Relaxed structures: Pnnm CuSe2(010) on Pnma SnSe(100)

6 cells of CuSe2(010) on 6 of SnSe(100), with [100] along [012]; the film is strained by +0.8% and +0.5% in the plane and −0.6% along its normal. The learned potential PET-MAD placed the film on the substrate, for up to three pairs of terminations. DFT then relaxed up to 6 Å on each side of the interface, with the rest of the substrate held and the rest of the film rigid, and the same atoms of each slab alone.

The interface (24 Cu, 96 Se and 48 Sn atoms), relaxed in r2SCAN+rVV10:
168
Lattice="4.1122 9.2161 0 -12.3366 0 0 0 0 48" pbc="T T F"
Sn -9.268 4.126 7.032
Sn -5.156 4.126 7.032
Sn -1.044 4.126 7.032
Sn -5.156 8.734 7.032
Sn -1.044 8.734 7.032
Sn 3.068 8.734 7.032
Se -7.212 2.27 7.338
Se -3.1 2.27 7.338
Se 1.012 2.27 7.338
Se -7.212 6.878 7.338
Se -3.1 6.878 7.338
Se 1.012 6.878 7.338
Se -9.27 4.575 9.735
Se -5.158 4.575 9.735
Se -1.045 4.575 9.735
Se -5.158 9.184 9.735
Se -1.045 9.184 9.735
Se 3.067 9.184 9.735
Sn -11.327 1.81 10.037
Sn -7.215 1.81 10.037
Sn -3.103 1.81 10.037
Sn -7.215 6.418 10.037
Sn -3.103 6.418 10.037
Sn 1.01 6.418 10.037
Sn -9.252 2.869 12.796
Sn -5.14 2.869 12.796
Sn -1.028 2.869 12.796
Sn -5.14 7.477 12.796
Sn -1.028 7.477 12.796
Sn 3.084 7.477 12.796
Se -11.309 0.089 13.132
Se -7.196 0.089 13.132
Se -3.084 0.089 13.132
Se -7.196 4.697 13.132
Se -3.084 4.697 13.132
Se 1.028 4.697 13.132
Se -9.252 2.393 15.521
Se -5.14 2.393 15.521
Se -1.028 2.393 15.521
Se -5.14 7.001 15.521
Se -1.028 7.001 15.521
Se 3.084 7.001 15.521
Sn -11.309 0.565 15.857
Sn -7.196 0.565 15.857
Sn -3.084 0.565 15.857
Sn -7.196 5.173 15.857
Sn -3.084 5.173 15.857
Sn 1.028 5.173 15.857
Sn -9.252 4.043 18.539
Sn -5.14 4.043 18.539
Sn -1.028 4.043 18.539
Sn -5.14 8.651 18.539
Sn -1.028 8.651 18.539
Sn 3.084 8.651 18.539
Se -11.309 2.216 18.875
Se -7.196 2.216 18.875
Se -3.084 2.216 18.875
Se -7.196 6.824 18.875
Se -3.084 6.824 18.875
Se 1.028 6.824 18.875
Se -9.252 4.519 21.264
Se -5.14 4.519 21.264
Se -1.028 4.519 21.264
Se -5.14 9.128 21.264
Se -1.028 9.128 21.264
Se 3.084 9.128 21.264
Sn -11.309 1.739 21.6
Sn -7.196 1.739 21.6
Sn -3.084 1.739 21.6
Sn -7.196 6.347 21.6
Sn -3.084 6.347 21.6
Sn 1.028 6.347 21.6
Sn -9.23 2.846 24.28
Sn -5.139 2.847 24.322
Sn 3.111 7.437 24.343
Sn -5.097 7.453 24.336
Sn -1.029 2.79 24.378
Sn -1.034 7.454 24.402
Se -3.057 4.66 24.541
Se -3.072 0.063 24.608
Se 1.016 4.67 24.565
Se -11.289 0.056 24.69
Se -7.184 0.09 24.725
Se -7.188 4.688 24.687
Se -9.287 2.441 26.977
Se -5.112 2.437 27.035
Se -5.077 6.962 27.021
Se -1.035 2.395 27.134
Se -1.006 6.983 27.136
Se 3.129 7.013 27.06
Sn -3.102 0.495 27.334
Sn -3.044 5.096 27.288
Sn 1.086 5.138 27.254
Sn -11.293 0.564 27.387
Sn -7.196 0.644 27.44
Sn -7.157 5.167 27.401
Se -8.139 2.732 30.218
Se 0.73 4.236 30.248
Se -2.714 5.829 30.245
Se 2.778 8.913 30.225
Se -4.771 1.156 30.253
Se -6.199 7.31 30.258
Cu -11.396 0.174 31.113
Cu -2.494 1.684 31.14
Cu -5.917 3.223 31.137
Cu -9.331 4.755 31.109
Cu -0.421 6.293 31.111
Cu -3.889 7.84 31.119
Se -3.561 3.929 31.44
Se 1.946 7.018 31.402
Se -9.01 0.884 31.462
Se -0.123 2.397 31.532
Se -1.481 8.534 31.505
Se -6.978 5.493 31.553
Se -2.892 0.803 33.398
Se -6.309 2.343 33.397
Se -9.742 3.881 33.382
Se -0.829 5.409 33.379
Se -4.254 6.952 33.382
Se -7.685 8.491 33.389
Cu -8.662 1.674 34.041
Cu -3.178 4.746 34.048
Cu -5.236 0.132 34.062
Cu 0.248 3.205 34.062
Cu -6.606 6.286 34.062
Cu 2.308 7.817 34.053
Se -11.003 1.015 34.742
Se -2.1 2.553 34.744
Se -5.513 4.087 34.746
Se -8.954 5.625 34.737
Se -0.033 7.154 34.732
Se -3.465 8.697 34.738
Se -4.841 1.022 36.452
Se -8.268 2.558 36.452
Se 0.641 4.093 36.452
Se -2.785 5.63 36.452
Se -6.212 7.166 36.452
Se 2.698 8.702 36.452
Cu -11.399 0.14 37.183
Cu -2.489 1.676 37.183
Cu -5.915 3.212 37.183
Cu -9.342 4.748 37.183
Cu -0.433 6.284 37.183
Cu -3.859 7.82 37.183
Se -9.045 0.809 37.804
Se -0.136 2.345 37.804
Se -3.562 3.881 37.804
Se -6.989 5.417 37.804
Se 1.921 6.953 37.804
Se -1.506 8.489 37.804
Se -2.84 0.889 39.717
Se -6.267 2.425 39.717
Se -9.694 3.961 39.717
Se -0.784 5.497 39.717
Se -4.211 7.033 39.717
Se -7.637 8.569 39.717
Cu -5.235 0.122 40.067
Cu -8.662 1.658 40.067
Cu 0.247 3.194 40.067
Cu -3.179 4.73 40.067
Cu -6.606 6.266 40.067
Cu 2.304 7.802 40.067
Se -10.934 1.176 40.974
Se -2.024 2.712 40.974
Se -5.451 4.248 40.974
Se -8.878 5.784 40.974
Se 0.032 7.32 40.974
Se -3.395 8.856 40.974

The strained slab of Pnnm CuSe2(010) alone (24 Cu and 48 Se atoms), relaxed in r2SCAN+rVV10:
72
Lattice="4.1122 9.2161 0 -12.3366 0 0 0 0 24" pbc="T T F"
Se -4.766 1.175 6.623
Se -8.194 2.711 6.623
Se 0.716 4.248 6.623
Se -2.71 5.783 6.623
Se -6.137 7.319 6.623
Se 2.772 8.855 6.623
Cu -11.406 0.126 7.52
Cu -2.496 1.663 7.52
Cu -5.923 3.198 7.52
Cu -9.35 4.735 7.52
Cu -0.44 6.271 7.52
Cu -3.867 7.806 7.52
Se -9.023 0.87 7.867
Se -0.113 2.406 7.867
Se -3.54 3.942 7.867
Se -6.967 5.478 7.867
Se 1.942 7.014 7.867
Se -1.484 8.55 7.867
Se -2.888 0.802 9.793
Se -6.315 2.337 9.793
Se -9.742 3.873 9.793
Se -0.832 5.409 9.793
Se -4.259 6.945 9.793
Se -7.686 8.482 9.793
Cu -5.235 0.135 10.453
Cu -8.662 1.671 10.454
Cu 0.248 3.207 10.454
Cu -3.179 4.742 10.453
Cu -6.606 6.279 10.453
Cu 2.304 7.815 10.455
Se -11.004 1.011 11.138
Se -2.094 2.547 11.138
Se -5.521 4.083 11.138
Se -8.948 5.619 11.138
Se -0.038 7.155 11.138
Se -3.465 8.691 11.138
Se -4.84 1.017 12.852
Se -8.267 2.553 12.852
Se 0.643 4.089 12.852
Se -2.784 5.625 12.852
Se -6.21 7.161 12.852
Se 2.699 8.697 12.852
Cu -11.397 0.135 13.583
Cu -2.487 1.671 13.583
Cu -5.914 3.207 13.583
Cu -9.341 4.743 13.583
Cu -0.431 6.279 13.583
Cu -3.858 7.815 13.583
Se -9.043 0.804 14.204
Se -0.134 2.34 14.204
Se -3.561 3.876 14.204
Se -6.987 5.412 14.204
Se 1.922 6.948 14.204
Se -1.505 8.484 14.204
Se -2.838 0.884 16.117
Se -6.265 2.42 16.117
Se -9.692 3.956 16.117
Se -0.782 5.492 16.117
Se -4.209 7.028 16.117
Se -7.636 8.564 16.117
Cu -5.234 0.117 16.467
Cu -8.661 1.653 16.467
Cu 0.249 3.189 16.467
Cu -3.178 4.725 16.467
Cu -6.604 6.261 16.467
Cu 2.305 7.797 16.467
Se -10.932 1.171 17.374
Se -2.022 2.707 17.374
Se -5.449 4.243 17.374
Se -8.876 5.779 17.374
Se 0.034 7.315 17.374
Se -3.393 8.851 17.374
